Relaxed structures: I-42d ZnGeAs2(101) on P63/mmc MoS2(0001)

2 cells of ZnGeAs2(101) on 8 of MoS2(0001), with [010] along [1-100]; the film is strained by +1.5% and −2.8% in the plane and +0.9% along its normal. The learned potential PET-MAD placed the film on the substrate, for up to three pairs of terminations. DFT then relaxed up to 6 Å on each side of the interface, with the rest of the substrate held and the rest of the film rigid, and the same atoms of each slab alone.

The strained slab of I-42d ZnGeAs2(101) alone (40 As, 20 Ge and 20 Zn atoms), relaxed in r2SCAN+rVV10:
80
Lattice="0 5.4989 0 -12.6991 0 0 0 0 40.32" pbc="T T F"
As -2.733 0.272 7.245
Zn -1.245 1.963 7.744
Zn -4.371 1.58 8.486
As -6.534 0.447 8.642
As -12.57 3.587 8.719
Ge -1.927 4.795 9.332
As -10.261 0.597 9.722
Ge -8.181 1.713 9.848
As -3.815 3.37 10.012
Ge -12.069 2.053 10.587
Ge -5.715 4.746 10.613
As -1.287 0.673 11.252
As -7.661 3.468 11.343
Zn -9.619 4.871 11.819
Zn -3.189 2.018 11.922
As -5.117 0.658 12.516
As -11.466 3.427 12.512
Zn -0.68 4.791 13.143
Zn -7.017 2.007 13.197
As -8.94 0.671 13.803
As -2.591 3.421 13.803
Ge -10.858 2.037 14.428
Ge -4.509 4.786 14.428
As -0.072 0.659 15.065
As -6.422 3.408 15.065
Ge -1.975 2.044 15.708
Ge -8.325 4.793 15.708
As -3.885 0.665 16.328
As -10.234 3.415 16.328
Zn -5.787 2.046 16.977
Zn -12.136 4.795 16.977
As -7.7 0.681 17.611
As -1.35 3.431 17.611
Zn -9.623 2.04 18.24
Zn -3.274 4.789 18.24
As -11.533 0.671 18.893
As -5.183 3.421 18.893
Ge -0.752 2.037 19.517
Ge -7.101 4.786 19.517
As -2.665 0.659 20.154
As -9.014 3.408 20.154
Ge -4.568 2.044 20.797
Ge -10.917 4.793 20.797
As -6.477 0.665 21.417
As -0.128 3.415 21.417
Zn -8.379 2.046 22.067
Zn -2.029 4.795 22.067
As -10.292 0.681 22.701
As -3.942 3.431 22.701
Zn -12.215 2.04 23.33
Zn -5.866 4.789 23.33
As -1.426 0.671 23.982
As -7.775 3.421 23.982
Ge -3.344 2.037 24.606
Ge -9.694 4.786 24.606
As -5.257 0.659 25.244
As -11.607 3.408 25.244
Ge -7.16 2.044 25.887
Ge -0.811 4.793 25.887
As -9.069 0.665 26.507
As -2.72 3.415 26.507
Zn -10.971 2.046 27.156
Zn -4.622 4.795 27.156
As -0.184 0.683 27.788
As -6.529 3.418 27.795
Zn -8.464 4.765 28.4
Zn -2.015 2.128 28.493
As -3.977 0.738 28.986
As -10.378 3.423 29.05
Ge -5.929 2.013 29.722
Ge -12.295 4.816 29.727
As -7.833 0.629 30.299
Ge -3.455 4.475 30.483
As -1.387 3.344 30.592
Ge -9.731 2.051 30.983
As -11.784 0.838 31.603
As -5.107 3.223 31.689
Zn -7.274 4.346 31.844
Zn -10.397 4.72 32.553
As -8.916 3.034 33.067
